Relaxed crystal structures

HoMnSn2 (Pbam), relaxed in r2SCAN:
{"group": "Pbam", "cell": {"a": 10.58, "b": 11.637, "c": 8.883}, "sites": [["Ho", "4g", 0.1647, 0.1798, 0], ["Ho", "8i", 0.1703, 0.452, 0.2471], ["Mn", "4e", 0, 0, 0.2435], ["Mn", "8i", 0.084, 0.7536, 0.2481], ["Sn", "4g", 0.0405, 0.6189, 0], ["Sn", "4g", 0.1319, 0.8993, 0], ["Sn", "4h", 0.0353, 0.6209, 0.5], ["Sn", "4h", 0.1239, 0.9043, 0.5], ["Sn", "8i", 0.1689, 0.1805, 0.3393]]}

HoMnSn2 (P21/m), relaxed in r2SCAN:
{"group": "P2_1/m", "cell": {"a": 4.559, "b": 4.259, "c": 9.851, "beta": 92.87}, "sites": [["Ho", "2e", 0.2144, 0.25, 0.2361], ["Mn", "2e", 0.2881, 0.25, 0.6667], ["Sn", "2e", 0.3059, 0.25, 0.9299], ["Sn", "2e", 0.7624, 0.25, 0.5066]]}
